Relaxed structures: amorphous W42Mo31Si27

A learned potential made each cell by melting and quenching, and DFT then relaxed it at 0 K.

A cell of the glass, with its volume free (31 Mo, 27 Si and 42 W atoms), relaxed in r2SCAN:
100
Lattice="11.5074 0 0 0 11.5074 0 0 0 11.5074" pbc="T T T"
W 2.292 4.281 0.04
W 1.118 2.012 0.316
W 10.5 7.515 0.296
W 5.577 0.569 0.533
W 6.552 3.22 0.503
Mo 8.436 5.453 0.49
Mo 2.733 11.206 0.637
Si 4.566 4.87 0.797
W 3.411 7.245 0.812
Mo 9.645 9.875 0.945
Si 10.67 0.772 0.986
W 1.337 9.015 1.192
W 8.284 0.885 1.469
W 1.102 6.114 1.698
Si 11.201 3.623 1.799
Si 5.838 7.239 1.785
W 3.827 2.629 1.873
Mo 6.929 10.087 1.996
W 8.488 3.525 2.385
W 8.31 7.5 2.405
W 10.229 5.822 2.543
Si 1.713 1.125 2.635
Si 4.045 0.067 2.691
W 6.145 4.768 2.744
Mo 4.259 9.04 2.703
W 6.131 1.634 3.077
W 3.678 5.678 3.098
W 11.132 8.366 3.122
W 10.898 11.079 3.084
Si 2.179 7.845 3.241
W 1.726 3.669 3.262
Si 9.792 1.752 3.512
Si 8.831 9.486 3.67
W 1.825 10.346 3.722
Si 8.057 5.504 4.249
Mo 6.228 7.766 4.248
Si 5.779 10.652 4.156
W 8.032 0.248 4.313
Si 4.504 3.422 4.276
W 10.23 3.987 4.5
Mo 0.863 6.128 4.473
Mo 3.414 1.232 4.802
Mo 0.465 1.406 4.84
W 7.168 3.212 4.974
Mo 9.578 7.31 5.067
Si 3.506 7.107 5.199
W 5.517 5.478 5.496
Mo 4.088 9.845 5.64
W 10.223 10.46 5.591
Mo 2.534 4.603 5.729
Si 0.329 8.538 5.781
Mo 7.325 9.563 5.972
W 6.136 0.872 6.129
Mo 9.16 1.854 6.053
W 1.691 10.882 6.366
Si 7.443 7.074 6.539
Mo 8.66 4.864 6.748
W 11.277 6.141 6.788
Mo 1.912 2.219 6.853
Mo 4.729 3.224 6.942
W 11.27 3.497 6.861
W 5.069 7.892 7.049
W 2.073 7.544 7.24
W 9.45 8.384 7.448
W 3.883 0.569 7.516
Mo 11.16 0.79 7.481
Si 7.188 2.849 7.524
Si 3.842 5.588 7.606
Si 6.017 10.665 7.942
Mo 8.63 11.054 7.853
Si 3.171 9.65 8.053
W 6.267 5.657 8.261
Mo 0.071 9.891 8.334
Si 9.475 2.35 8.606
W 1.644 5.03 8.735
Si 10.349 4.792 8.772
Si 3.003 2.745 8.915
Mo 6.913 8.485 8.881
Mo 11.356 7.309 9.133
W 5.704 1.731 9.255
Mo 1.82 0.426 9.354
W 0.397 2.775 9.416
W 8.723 6.628 9.397
W 4.127 7.34 9.46
Mo 7.862 4.019 9.691
Mo 4.705 4.202 9.832
Si 9.499 9.268 9.855
W 4.406 10.802 9.919
Mo 10.062 0.318 10.133
Mo 2.157 9.022 10.178
Si 7.77 1.534 10.514
Mo 7.326 10.671 10.518
Si 1.6 6.657 10.707
Mo 6.107 6.253 10.89
Si 3.659 1.796 10.964
Si 0.377 10.513 11.014
W 11.104 5.048 11.112
Mo 9.656 2.859 11.416
Mo 7.763 8.157 11.5
W 5.206 9.017 11.491

A cell of the glass, with its volume free (31 Mo, 27 Si and 42 W atoms), relaxed in r2SCAN:
100
Lattice="11.4883 0 0 0 11.4883 0 0 0 11.4883" pbc="T T T"
Mo 6.574 8.008 0.256
Mo 0.303 2.72 0.433
Mo 1.305 5.538 0.518
Si 8.883 11.436 0.588
W 4.19 0.499 0.746
Si 6.467 10.527 0.824
W 9.937 4.911 0.872
W 1.557 10.18 0.899
W 2.838 3.426 1.045
W 4.162 9.254 1.064
Si 10.541 9.567 1.126
Si 7.971 3.329 1.438
W 5.386 3.677 1.384
W 4.382 6.481 1.384
Si 1.964 1.165 1.625
W 7.174 5.673 1.627
Mo 9.01 7.505 1.812
Mo 11.07 0.456 1.962
Mo 6.838 1.21 2.085
Si 11.251 6.554 2.304
Mo 1.814 7.845 2.324
Si 0.352 4.213 2.496
Mo 8.395 9.973 2.522
Mo 9.937 2.5 2.754
W 6.124 8.193 2.841
W 5.142 10.91 3.106
W 2.79 5.086 3.189
W 2.545 10.974 3.282
W 4.339 2.326 3.388
Mo 9.502 4.961 3.505
Mo 0.018 9.857 3.573
W 1.338 2.346 3.742
Mo 7.163 3.168 3.845
Si 3.862 7.421 3.765
Si 7.86 6.741 4.001
Mo 8.631 0.675 4.132
W 5.287 5.209 4.079
Mo 10.292 7.701 4.281
Mo 0.738 5.488 4.699
Si 6.911 9.873 4.704
Mo 1.695 8.132 4.849
Si 9.378 9.907 4.988
Mo 11.351 0.437 5.059
W 5.983 0.682 5.344
Mo 10.112 3.003 5.318
Mo 4.252 9.554 5.299
W 5.918 7.513 5.391
W 3.262 1.036 5.472
W 2.969 3.805 5.58
Si 1.827 10.409 5.722
W 7.741 4.962 5.776
Si 7.743 2.366 6.158
W 5.348 3.348 6.213
Mo 10.179 5.998 6.168
W 3.25 6.423 6.317
Si 1.021 2.248 6.379
W 8.33 7.754 6.478
W 8.649 0.132 6.713
Mo 11.116 9.384 6.712
Si 0.734 7.068 6.97
W 6.646 10.049 7.232
Mo 5.934 5.936 7.433
Si 10.131 4.013 7.523
W 1.099 4.578 7.532
W 4.057 10.923 7.515
Si 4.826 8.367 7.607
Mo 2.38 8.794 7.641
W 1.457 0.075 7.927
W 6.128 1.241 8.023
W 2.973 2.271 8.065
Si 9.018 9.508 8.189
Si 10.491 0.213 8.266
W 3.824 4.797 8.371
W 8.324 5.471 8.483
Mo 8.708 2.434 8.579
Si 6.362 3.711 8.654
W 10.166 7.433 8.807
W 0.073 2.353 9.001
W 7.097 7.91 9.029
Si 0.393 9.287 9.218
W 1.704 6.505 9.26
W 8.255 11.424 9.556
Si 4.288 0.645 9.681
W 10.69 4.835 9.871
W 4.38 7.618 9.945
W 5.709 10.143 9.907
Si 1.828 3.875 9.982
Mo 2.763 10.019 10.025
Mo 4.463 3.02 10.355
Mo 6.029 5.607 10.439
Mo 2.093 1.291 10.559
Si 8.048 4.121 10.609
W 11.242 11.361 10.667
Si 3.55 5.338 10.843
Si 8.635 6.57 10.847
Mo 8.767 9.19 10.755
Mo 6.596 1.499 10.921
W 9.434 2.145 11.173
Mo 11.134 7.528 11.285
Si 2.333 7.823 11.408

A cell of the glass, with its volume free (31 Mo, 27 Si and 42 W atoms), relaxed in r2SCAN:
100
Lattice="11.4878 0 0 0 11.4878 0 0 0 11.4878" pbc="T T T"
Si 3.992 8.628 0.034
Si 1.216 10.964 0.129
Mo 7.955 6.181 0.203
W 10.749 1.037 0.333
W 6.262 3.927 0.284
W 2.04 1.967 0.367
Si 8.919 8.495 0.511
W 8.901 3.219 0.6
W 1.147 5.06 0.637
Mo 7.167 1.317 0.924
Mo 5.296 6.447 1.028
Si 3.368 0.016 1.108
Mo 5.472 10.348 1.091
Si 10.234 5.166 1.244
Mo 8.491 10.706 1.211
Si 11.477 2.965 1.818
Si 0.553 7.287 1.813
W 11.065 9.802 1.969
Mo 2.937 6.515 2.126
Mo 2.355 9.299 2.109
Mo 7.059 8.352 2.186
W 4.646 1.756 2.394
Si 4.829 4.416 2.406
W 1.292 0.469 2.587
Mo 7.466 5.372 2.634
W 9.601 7.135 2.578
Mo 2.404 3.478 2.749
Si 4.656 8.381 2.73
W 9.778 0.968 2.78
Mo 7.053 2.695 3.039
W 7.083 11.371 3.323
W 9.535 3.907 3.41
W 0.42 5.157 3.446
Mo 4.174 10.849 3.552
W 9.114 9.302 3.912
W 0.472 8.103 4.136
Mo 5.284 6.298 4.178
W 0.231 2.162 4.313
Si 2.911 1.464 4.446
Si 2.885 5.407 4.517
Si 7.485 7.268 4.489
Si 1.971 10.359 4.558
Mo 4.671 3.401 4.708
W 3.23 8.094 4.801
Mo 6.082 9.357 4.775
W 11.098 10.973 4.948
Si 7.241 4.282 5.001
W 8.722 1.961 5.118
W 9.649 6.3 5.084
W 5.947 0.903 5.422
Si 10.919 4.152 5.653
W 8.574 10.937 5.854
Mo 1.984 3.42 5.96
W 0.912 6.221 6.054
W 10.609 8.573 6.338
Mo 3.868 10.599 6.486
Si 3.931 1.853 6.687
W 8.054 8.411 6.728
Mo 1.619 0.623 6.816
W 10.754 1.787 6.84
W 4.506 4.991 6.822
W 1.546 9.221 6.766
W 7.076 5.955 6.918
W 5.3 7.89 6.943
Si 6.34 10.397 7.022
W 8.848 3.851 7.077
Si 3.004 7.051 7.083
W 6.257 3.113 7.177
Mo 9.927 6.174 7.717
W 8.051 1.111 7.821
W 10.653 10.762 7.874
W 0.328 3.99 7.99
W 5.365 0.766 8.489
Mo 0.839 7.032 8.68
Mo 2.652 5.16 8.753
Si 10.018 8.431 8.799
Mo 2.958 2.423 8.946
W 8.044 10.138 8.864
Mo 3.163 8.379 9.083
Si 1.191 10.016 9.135
Mo 5.474 9.349 9.186
Si 5.085 3.892 9.296
Mo 7.853 7.293 9.291
W 0.714 1.076 9.385
W 7.674 4.616 9.387
Mo 9.805 2.469 9.498
Si 7.017 2.272 9.885
Mo 5.338 6.363 9.879
Mo 10.207 4.949 10.042
Mo 3.267 11.163 10.005
Si 0.899 3.475 10.268
Si 8.787 0.446 10.38
W 10.505 10.054 10.633
Si 6.437 11.249 10.552
Si 3.013 6.47 10.93
W 4.79 1.65 11.034
Mo 10.679 7.197 11.146
Si 6.509 8.313 11.214
W 1.432 8.496 11.235
Mo 3.628 4.111 11.469

A cell of the glass, with its volume free (31 Mo, 27 Si and 42 W atoms), relaxed in r2SCAN:
100
Lattice="11.4991 0 0 0 11.4991 0 0 0 11.4991" pbc="T T T"
W 0.932 0.678 0.137
W 8.246 7.073 0.113
Mo 7.809 10.172 0.115
W 5.901 5.788 0.422
W 3.54 4.589 0.455
Mo 6.181 2.943 0.72
W 1.77 6.507 0.726
Si 5.076 10.033 0.67
Mo 0.536 9.515 0.794
Si 10.746 7.101 0.89
Mo 8.604 4.586 1.327
Mo 3.397 0.101 1.526
W 10.842 2.46 1.532
Si 9.44 8.97 1.568
W 9.75 11.468 1.674
Si 2.795 8.958 1.836
W 6.701 0.235 2.023
Mo 2.389 2.606 2.025
W 11.472 4.909 1.969
W 6.582 8.397 1.956
Si 8.348 2.221 2.106
W 4.401 6.856 2.32
Si 4.703 4.154 2.549
Mo 0.74 0.32 2.631
Si 6.916 5.88 2.776
W 0.77 7.532 2.943
Mo 9.304 7 3.105
Si 4.841 1.038 3.403
Mo 2.473 5.279 3.376
W 4.714 9.831 3.43
Mo 6.75 3.158 3.635
W 7.938 9.94 3.57
W 10.784 9.853 3.652
W 9.609 3.999 3.894
Mo 0.763 2.78 3.997
Mo 9.495 1.317 4.069
Si 2.038 9.187 4.184
W 2.577 0.134 4.404
Si 0.173 5.359 4.449
W 3.6 2.839 4.468
Si 3.911 7.013 4.738
Mo 6.381 7.753 4.656
W 6.939 0.758 4.929
W 5.413 4.995 4.905
Si 8.098 5.789 4.931
Si 0.147 0.513 5.092
Si 11.008 7.752 5.091
Si 9.267 10.795 5.512
Mo 1.724 7.112 5.772
W 8.872 8.356 5.914
W 4.54 0.291 5.977
Mo 3.811 9.182 5.966
W 7.843 3.488 6.059
W 2.044 4.455 6.058
Mo 10.835 2.869 6.166
Mo 0.675 9.82 6.331
W 6.845 10.036 6.38
W 10.256 5.641 6.528
W 2.111 1.903 6.562
Mo 4.94 3.021 6.713
Mo 8.837 1.203 7.043
Mo 7.412 6.377 7.162
W 4.067 5.883 7.287
Si 5.561 8.016 7.289
Si 0.031 0.565 7.445
Si 6.361 0.857 7.449
W 2.587 10.97 7.622
Si 1.19 6.072 7.902
W 11.15 7.963 7.915
W 9.711 10.229 7.91
Si 6.349 4.51 8.059
Si 2.975 3.59 8.34
W 9.218 3.967 8.278
W 2.807 8.302 8.296
W 0.458 3.755 8.52
Mo 5.078 10.137 8.601
Mo 4.197 1.295 8.736
Mo 7.685 8.571 8.785
Si 9.136 6.532 8.966
Mo 7.178 2.365 9.128
W 1.611 1.448 9.29
Mo 10.258 1.502 9.289
W 0.603 10.299 9.318
W 7.659 11.183 9.281
Mo 5.448 6.636 9.416
Mo 2.652 5.668 9.772
Mo 4.909 3.738 9.915
W 11.207 5.807 10.19
Si 1.199 7.973 10.222
Mo 7.718 4.728 10.304
W 10.086 8.534 10.336
W 3.032 10.571 10.544
Si 10.088 11.015 10.738
Si 10.099 3.621 10.832
Si 6.251 8.409 10.827
Mo 5.67 0.67 10.894
W 3.8 7.911 11.14
Si 3.383 1.887 11.196
W 1.151 3.539 11.198
Mo 8.466 1.611 11.263

A cell of the glass, with its volume free (31 Mo, 27 Si and 42 W atoms), relaxed in r2SCAN:
100
Lattice="11.4924 0 0 0 11.4924 0 0 0 11.4924" pbc="T T T"
W 10.672 1.691 0.114
Mo 4.952 9.549 0.147
W 3.63 2.153 0.242
W 7.974 9.341 0.376
Mo 11.191 10.632 0.391
W 5.001 5.086 0.641
Si 11.226 4.149 0.65
Si 0.804 8.374 0.702
W 2.555 10.555 0.827
Si 7.749 6.845 0.988
Si 6.332 2.901 1.203
W 2.323 4.321 1.316
Mo 2.925 7.444 1.405
Mo 8.454 0.482 1.456
W 1.463 1.523 1.58
W 10.015 8.141 1.594
Si 4.565 0.323 1.751
W 8.85 3.001 1.792
W 5.523 7.655 1.868
W 0.433 6.173 2.02
Mo 9.369 5.56 2.426
W 6.468 10.41 2.394
Si 10.768 0.645 2.455
W 4.327 2.814 2.745
W 6.774 4.915 2.887
W 11.265 3.254 2.951
Mo 0.766 9.773 2.956
Si 2.693 0.108 3.2
Mo 4.18 5.621 3.201
W 7.733 8.098 3.229
Mo 3.676 9.229 3.195
Mo 9.493 10.108 3.195
W 6.888 2.052 3.525
Mo 2.025 6.815 3.837
W 1.988 4.055 4.16
Mo 10.619 7.726 4.305
W 4.967 0.46 4.396
Si 11.133 5.315 4.449
W 0.712 1.044 4.463
Mo 9.474 1.294 4.524
W 8.967 3.793 4.502
Si 8.451 6.256 4.739
Si 5.742 9.269 4.716
W 7.618 10.962 4.706
W 5.832 6.707 4.862
Si 1.525 8.74 5.092
Si 2.935 1.987 5.156
Mo 4.938 3.647 5.21
W 11.154 10.322 5.643
W 2.723 10.898 5.583
Si 3.46 5.746 5.685
W 8.416 8.645 5.837
Mo 0.03 3.301 5.95
W 6.959 1.823 6.157
W 7.133 4.685 6.177
W 3.809 8.234 6.176
Mo 1.017 6.25 6.367
Si 10.699 0.95 6.693
Si 9.234 2.978 6.843
Mo 9.689 5.651 6.93
Si 10.665 8.177 6.891
Mo 5.657 10.556 7.017
W 4.393 1.258 7.063
Mo 2.814 3.747 7.084
Mo 8.689 11.124 7.216
W 6.377 8.049 7.362
Mo 1.463 1.147 7.464
Mo 5.095 5.822 7.607
Mo 1.524 8.924 7.556
Si 5.394 3.366 7.856
Si 3.087 10.718 8.108
W 0.666 4.366 8.309
Mo 2.604 6.563 8.371
W 8.749 8.586 8.581
Mo 7.091 1.006 8.701
W 7.779 3.684 8.653
W 11.157 10.287 8.777
W 10.23 1.838 8.915
W 4.399 8.654 8.877
Mo 11.234 7.077 9.08
Si 3.248 2.075 9.157
Si 8.409 6.153 9.15
Si 6.696 9.938 9.399
Si 5.907 5.074 9.787
Mo 10.173 4.373 9.873
Mo 3.417 4.457 9.895
Mo 4.518 11.485 9.903
W 9.025 11.185 10.122
W 1.501 0.335 10.155
Mo 2.067 8.964 10.196
W 5.754 2.613 10.331
Mo 1.191 2.972 10.418
W 6.443 7.449 10.353
Si 3.874 6.957 10.646
Si 10.176 8.743 10.611
Si 8.353 2.223 10.728
W 1.328 5.907 10.82
Si 6.617 0.191 11.294
Mo 7.821 4.667 11.412
Si 10.281 6.306 11.423

A cell of the glass, with its volume free (31 Mo, 27 Si and 42 W atoms), relaxed in r2SCAN:
100
Lattice="11.5085 0 0 0 11.5085 0 0 0 11.5085" pbc="T T T"
Mo 10.554 2.916 0.301
Mo 5.561 5.638 0.381
Si 3.304 0.322 0.518
W 3.849 7.495 0.473
Mo 10.064 7.91 0.524
Mo 6.455 8.642 0.657
W 1.849 9.417 0.732
Si 9.4 5.472 0.856
W 0.861 0.701 0.976
Mo 3.057 4.741 1.055
Mo 8.015 1.85 1.353
W 8.36 10.758 1.37
W 5.621 0.149 1.502
Si 1.29 3.048 1.616
Si 6.952 4.069 1.716
Mo 0.132 5.237 1.909
Si 4.207 9.532 1.932
Mo 7.52 6.399 2.019
Si 10.158 0.979 2.143
Si 0.42 7.806 2.164
W 10.963 10.065 2.173
Mo 3.476 2.164 2.343
Si 8.472 8.651 2.485
Si 9.518 3.679 2.688
W 2.68 7.025 2.67
W 2.484 11.13 2.915
W 4.784 4.823 3.03
W 5.992 2.368 3.093
W 5.303 7.443 3.114
Mo 9.822 6.809 3.368
W 6.413 9.797 3.408
Si 7.553 0.459 3.551
Si 0.152 2.715 3.887
Mo 2.078 4.266 3.865
W 0.176 0.293 4.105
Mo 7.617 4.634 4.159
Si 0.742 6.476 4.206
Si 3.531 9.075 4.235
W 4.799 0.288 4.36
Mo 9.442 10.038 4.362
Mo 0.912 9.003 4.47
W 9.345 1.81 4.724
Si 4.294 3.005 4.791
W 10.54 4.665 4.82
Mo 7.627 7.915 4.801
Mo 2.197 1.677 5.014
Si 5.764 6.262 5.323
W 3.204 6.521 5.305
W 6.711 1.974 5.699
Si 8.77 6.113 5.777
W 2.542 10.836 5.864
Mo 10.672 7.757 5.972
Mo 5.249 8.805 5.986
Mo 7.521 10.901 5.956
Si 1.087 5.231 6.245
W 11.365 2.675 6.541
W 10.715 11.236 6.47
Mo 8.398 3.854 6.709
Mo 2.964 3.834 6.783
W 5.558 4.242 6.766
Si 2.423 8.42 6.764
Si 8.676 8.935 6.845
W 4.442 1.41 6.913
Mo 8.855 1.433 7.522
W 10.511 5.484 7.511
W 4.347 6.896 7.643
W 7.023 6.951 7.563
Si 6.434 0.166 8.044
W 2.056 1.165 7.961
Mo 0.695 9.776 7.985
Mo 3.996 10.217 8.027
W 1.064 6.782 8.408
Mo 1.102 3.791 8.598
W 9.163 10.671 8.598
W 6.659 9.254 8.82
W 6.834 2.554 8.911
Si 4.078 3.084 8.92
Si 8.445 5.346 8.869
W 9.69 7.938 8.87
W 9.894 3.314 9.051
W 11.345 1.096 9.334
W 5.93 4.963 9.27
W 2.843 8.279 9.517
W 4.513 0.766 9.738
Mo 3.375 5.378 9.891
Si 5.335 7.404 9.941
W 1.888 10.93 10.071
Si 0.345 8.538 10.155
Mo 10.646 5.704 10.286
Si 8.951 1.395 10.375
Mo 7.792 6.892 10.621
Si 8.387 9.354 10.692
W 6.943 11.498 10.666
Mo 2.408 2.374 10.779
Mo 4.512 9.924 10.856
Mo 10.582 10.488 10.893
W 8.005 3.957 10.961
Si 1.06 4.374 11.028
W 5.235 2.891 11.467
W 1.362 6.757 11.481
